Relaxed surfaces of NNd5Se4 (P21/m)

Miller indices refer to the conventional cell with roughly a = 10.3 Å, b = 4.0 Å, c = 12.4 Å, beta = 105.8°. A slab's termination, or an adsorbate's site, needn't be the most stable one. Unless it was free, the lattice is the bulk crystal's, which may come from another functional.

A (211) slab (8 N, 40 Nd and 32 Se atoms), relaxed in r2SCAN:
80
Lattice="12.9379 0 0 0.2571 13.1376 0 0 0 24.8157" pbc="T T F"
Se 7.787 0.927 7.668
Se 3.873 2.349 7.689
Se 0.154 3.622 7.68
Se 9.105 4.915 7.73
Se 6.591 10.039 7.836
Se 10.642 8.764 7.864
Se 2.86 11.335 7.929
Se 11.945 12.643 7.946
Nd 1.336 0.903 8.097
Nd 10.383 2.248 8.062
Nd 5.444 12.802 8.14
Nd 6.435 3.624 8.244
Nd 12.402 6.457 8.189
Nd 7.288 7.21 8.185
Nd 9.304 11.387 8.159
Nd 2.935 5.262 8.268
N 5.128 6.273 8.422
N 1.602 7.429 8.487
Nd 3.898 8.58 8.587
Nd 0.378 9.96 8.592
Nd 12.99 3.399 10.734
Nd 9.154 4.722 10.746
Nd 7.739 0.916 10.756
Nd 3.956 2.18 10.766
Se 1.37 0.733 10.919
Se 10.445 2.007 10.895
Nd 5.191 6.347 10.933
Nd 10.9 8.886 10.931
Nd 6.306 9.851 10.919
Se 11.852 6.099 10.997
Se 8.039 7.448 10.994
Nd 1.577 7.728 10.969
N 4.003 8.737 11.044
N 0.267 10.056 11.007
Se 9.195 11.315 10.981
Se 5.34 12.609 10.972
Se 6.48 3.588 11.107
Se 2.632 4.85 11.081
Nd 2.702 11.051 11.173
Nd 12.04 12.377 11.183
Nd 3.928 8.893 13.633
Nd 0.329 10.219 13.643
Se 0.141 3.282 13.735
Se 9.232 4.544 13.708
Nd 1.196 0.404 13.847
Se 7.672 0.684 13.822
Se 3.859 2.033 13.819
Se 10.628 8.661 13.844
Se 6.774 9.955 13.834
N 2.764 11.214 13.809
N 11.965 12.533 13.771
Nd 10.521 1.785 13.883
Se 5.267 6.125 13.921
Se 1.403 7.399 13.896
Nd 9.663 11.419 13.897
Nd 5.068 12.383 13.885
Nd 11.755 5.952 14.05
Nd 6.558 3.41 14.07
Nd 2.721 4.733 14.082
Nd 7.972 7.216 14.06
Nd 2.653 11.31 16.223
Nd 12.07 12.689 16.229
N 1.171 0.703 16.329
N 10.583 1.859 16.394
Nd 12.777 2.87 16.547
Nd 8.424 0.922 16.631
Nd 3.309 1.675 16.627
Nd 9.276 4.508 16.572
Nd 1.437 7.229 16.719
Nd 10.524 8.468 16.675
Nd 6.665 9.883 16.657
Nd 5.329 5.884 16.753
Se 4.024 8.626 16.87
Se 13.109 9.935 16.887
Se 9.378 11.23 16.979
Se 5.327 12.505 16.952
Se 6.607 3.217 17.086
Se 2.62 4.51 17.136
Se 11.838 5.783 17.126
Se 7.924 7.205 17.148

A (10-2) slab (4 N, 20 Nd and 16 Se atoms), relaxed in r2SCAN:
40
Lattice="4.0347 0 0 0 20.9229 0 0 0 25.3442" pbc="T T F"
Se 1.009 7.173 7.885
Se 1.009 15.921 7.98
Se 1.009 2.877 8.118
Se 1.009 11.502 8.145
Nd 3.026 5.084 8.423
Nd 3.026 9.285 8.403
Nd 3.026 13.703 8.361
Nd 3.026 18.257 8.526
Nd 3.026 0.728 8.803
N 1.009 19.799 8.758
Nd 1.009 7.162 10.964
Nd 1.009 15.646 11.04
N 3.026 0.939 11.208
Nd 1.009 2.649 11.164
Se 3.026 13.532 11.189
Nd 1.009 20.097 11.18
Se 3.026 4.975 11.305
Se 3.026 9.3 11.262
Se 3.026 17.823 11.329
Nd 1.009 11.428 11.533
Nd 3.026 0.93 13.811
Se 1.009 7.383 14.04
Se 1.009 15.458 14.015
Se 1.009 3.058 14.082
N 1.009 11.419 14.136
Nd 3.026 9.709 14.181
Nd 3.026 13.183 14.164
Se 1.009 19.748 14.155
Nd 3.026 17.634 14.304
Nd 3.026 5.196 14.381
Nd 1.009 11.629 16.542
N 3.026 13.482 16.586
Nd 1.009 15.024 16.818
Nd 1.009 3.073 16.941
Nd 1.009 7.273 16.922
Nd 1.009 19.578 16.983
Se 3.026 0.856 17.2
Se 3.026 9.48 17.226
Se 3.026 17.359 17.364
Se 3.026 5.184 17.46

A (10-3) slab (6 N, 30 Nd and 24 Se atoms), relaxed in r2SCAN:
60
Lattice="4.0347 0 0 0 30.0622 0 0 0 27.4653" pbc="T T F"
Se 3.026 25.532 7.835
Nd 3.026 8.842 8.02
N 1.009 10.112 8.527
Nd 1.009 27.454 8.478
Se 1.009 14.114 8.678
Se 3.026 29.59 8.724
Nd 3.026 11.938 9.009
Se 1.009 18.303 9.178
Nd 3.026 16.181 9.373
Se 3.026 3.458 9.593
Nd 1.009 1.332 9.898
Nd 1.009 5.51 10.017
Nd 3.026 20.267 10.054
Se 1.009 22.431 10.32
Se 3.026 7.64 10.603
Nd 3.026 24.553 10.555
Nd 1.009 9.887 10.992
Se 1.009 26.792 11.223
N 3.026 11.63 11.408
Nd 1.009 13.301 11.648
Nd 3.026 29.119 11.815
N 1.009 0.783 12.23
Se 3.026 15.563 12.19
Nd 1.009 17.776 12.23
Nd 3.026 2.467 12.744
Se 1.009 4.739 12.825
Se 3.026 19.831 12.878
Nd 3.026 6.843 13.399
Se 3.026 24.02 13.539
Nd 1.009 21.846 13.61
Se 1.009 8.933 13.926
Nd 3.026 11.107 13.855
Nd 1.009 26.111 14.066
Se 1.009 13.123 14.588
Se 3.026 28.215 14.641
Nd 1.009 0.424 14.721
N 3.026 2.108 15.236
Nd 3.026 15.178 15.236
Se 1.009 17.391 15.275
Nd 1.009 3.834 15.65
Nd 3.026 19.653 15.818
N 1.009 21.324 16.057
Se 3.026 6.162 16.242
Nd 3.026 23.067 16.474
Nd 1.009 8.401 16.91
Se 1.009 25.313 16.862
Se 3.026 10.522 17.146
Nd 1.009 12.687 17.411
Nd 3.026 27.444 17.448
Nd 3.026 1.559 17.568
Se 1.009 29.496 17.872
Nd 1.009 16.773 18.092
Se 3.026 14.65 18.287
Nd 1.009 21.015 18.456
Se 1.009 3.363 18.741
Se 3.026 18.84 18.787
N 3.026 22.841 18.938
Nd 3.026 5.5 18.987
Nd 1.009 24.112 19.446
Se 1.009 7.421 19.631

A (211) slab (6 N, 30 Nd and 24 Se atoms), relaxed in RPBE with the first 20 atoms held:
60
Lattice="13.1244 0 0 0.3196 13.284 0 0 0 21.9465" pbc="T T F"
Nd 5.23 6.391 10.693
Nd 1.699 7.813 10.774
Nd 7.944 0.895 10.944
Nd 4.043 2.241 10.931
Se 6.62 3.617 10.855
Se 2.675 4.913 10.866
N 4.084 8.802 10.95
Nd 13.202 3.442 11.015
Nd 9.3 4.787 11.002
Se 12.038 6.196 10.968
Se 8.114 7.524 10.96
Nd 11.279 9.083 10.98
Nd 6.285 9.883 10.966
N 0.356 10.165 10.997
Se 9.45 11.442 10.987
Se 5.526 12.771 10.978
Se 1.446 0.77 11.08
Se 10.624 2.065 11.091
Nd 2.741 11.153 11.173
Nd 12.334 12.575 11.254
Se 3.941 2.37 7.685
Se 7.924 0.951 7.755
Se 0.145 3.661 7.807
Se 9.274 4.992 7.79
Se 10.908 8.934 7.846
Se 6.766 10.194 7.812
Se 2.973 11.534 7.847
Se 12.206 12.86 7.914
Nd 6.593 3.648 8.091
Nd 3.023 5.387 8.078
Nd 7.422 7.317 8.118
Nd 1.354 0.938 8.238
N 5.236 6.4 8.173
Nd 12.634 6.576 8.153
Nd 9.567 11.567 8.183
Nd 5.582 12.958 8.158
Nd 10.556 2.311 8.26
N 1.676 7.545 8.278
Nd 3.989 8.723 8.426
Nd 0.454 10.154 8.517
Nd 3.986 8.812 13.43
Nd 0.451 10.243 13.521
Nd 6.689 3.371 13.687
Nd 2.767 4.744 13.709
N 2.764 11.422 13.668
Nd 11.982 6.009 13.789
Nd 7.997 7.399 13.763
Nd 10.142 11.65 13.828
Nd 4.93 12.391 13.793
N 12.329 12.566 13.773
Nd 1.097 0.296 13.868
Nd 10.652 2.034 13.855
Se 5.358 6.106 14.033
Se 3.975 2.022 14.14
Se 1.467 7.432 14.099
Se 10.798 8.773 14.135
Se 6.656 10.032 14.1
Se 7.971 0.69 14.156
Se 9.321 4.731 14.191
Se 0.18 3.312 14.261

A (211) slab with N added as an adsorbate (7 N, 30 Nd and 24 Se atoms), relaxed in RPBE with the first 38 atoms held:
61
Lattice="13.1244 0 0 0.3196 13.284 0 0 0 21.9465" pbc="T T F"
Se 3.941 2.37 6.435
Se 7.924 0.951 6.505
Se 9.274 4.992 6.54
Se 0.145 3.661 6.557
Se 10.908 8.934 6.596
Se 6.766 10.194 6.562
Se 2.973 11.534 6.597
Se 12.206 12.86 6.664
Nd 6.593 3.648 6.841
Nd 3.023 5.387 6.828
N 5.236 6.4 6.923
Nd 12.634 6.576 6.903
Nd 7.422 7.317 6.868
Nd 9.567 11.567 6.933
Nd 5.582 12.958 6.908
Nd 1.354 0.938 6.988
Nd 10.556 2.311 7.01
N 1.676 7.545 7.028
Nd 3.989 8.723 7.176
Nd 0.454 10.154 7.267
Nd 5.23 6.391 9.443
Nd 1.699 7.813 9.524
Se 6.62 3.617 9.605
Se 2.675 4.913 9.616
Nd 7.944 0.895 9.694
Nd 4.043 2.241 9.681
Se 12.038 6.196 9.718
Se 8.114 7.524 9.71
N 4.084 8.802 9.7
Nd 11.279 9.083 9.73
Nd 6.285 9.883 9.716
N 0.356 10.165 9.747
Se 9.45 11.442 9.737
Se 5.526 12.771 9.728
Se 1.446 0.77 9.83
Se 10.624 2.065 9.841
Nd 13.202 3.442 9.765
Nd 9.3 4.787 9.752
Nd 2.845 11.166 9.684
Nd 12.341 12.583 9.744
N 12.565 12.162 12.039
Nd 3.998 8.823 12.151
Nd 0.622 10.192 12.152
N 2.912 11.074 12.203
Nd 6.598 3.51 12.441
Nd 2.781 4.807 12.455
Nd 11.914 6.281 12.542
Nd 7.935 7.673 12.518
Nd 4.719 12.428 12.497
Se 7.799 0.833 12.765
Se 3.917 2.11 12.847
Nd 10.365 2.451 12.78
Se 5.364 6.19 12.798
Se 6.547 10.203 12.847
Se 13.208 3.611 12.879
Se 1.492 7.416 12.907
Se 10.737 9.011 12.87
Se 9.187 5.094 12.991
Nd 10.512 12.216 13.035
Nd 0.184 0.569 13.109
N 11.257 0.721 13.936

A (211) slab (6 N, 30 Nd and 24 Se atoms), relaxed in RPBE with the first 38 atoms held:
60
Lattice="13.1244 0 0 0.3196 13.284 0 0 0 21.9465" pbc="T T F"
Se 3.941 2.37 6.435
Se 7.924 0.951 6.505
Se 9.274 4.992 6.54
Se 0.145 3.661 6.557
Se 10.908 8.934 6.596
Se 6.766 10.194 6.562
Se 2.973 11.534 6.597
Se 12.206 12.86 6.664
Nd 6.593 3.648 6.841
Nd 3.023 5.387 6.828
N 5.236 6.4 6.923
Nd 12.634 6.576 6.903
Nd 7.422 7.317 6.868
Nd 9.567 11.567 6.933
Nd 5.582 12.958 6.908
Nd 1.354 0.938 6.988
Nd 10.556 2.311 7.01
N 1.676 7.545 7.028
Nd 3.989 8.723 7.176
Nd 0.454 10.154 7.267
Nd 5.23 6.391 9.443
Nd 1.699 7.813 9.524
Se 6.62 3.617 9.605
Se 2.675 4.913 9.616
Nd 7.944 0.895 9.694
Nd 4.043 2.241 9.681
Se 12.038 6.196 9.718
Se 8.114 7.524 9.71
N 4.084 8.802 9.7
Nd 11.279 9.083 9.73
Nd 6.285 9.883 9.716
N 0.356 10.165 9.747
Se 9.45 11.442 9.737
Se 5.526 12.771 9.728
Se 1.446 0.77 9.83
Se 10.624 2.065 9.841
Nd 13.202 3.442 9.765
Nd 9.3 4.787 9.752
Nd 2.786 11.188 9.749
Nd 12.31 12.601 9.778
Nd 3.967 8.845 12.15
Nd 0.471 10.278 12.195
N 2.739 11.441 12.329
Nd 6.693 3.387 12.438
N 12.355 12.563 12.419
Nd 2.769 4.763 12.459
Nd 11.969 6.041 12.54
Nd 7.985 7.436 12.515
Nd 10.184 11.697 12.537
Nd 4.893 12.406 12.515
Nd 1.07 0.311 12.575
Nd 10.626 2.11 12.595
Se 5.353 6.131 12.779
Se 1.461 7.454 12.84
Se 6.621 10.057 12.846
Se 7.983 0.71 12.899
Se 3.97 2.04 12.884
Se 9.307 4.776 12.942
Se 10.798 8.813 12.872
Se 0.173 3.338 13
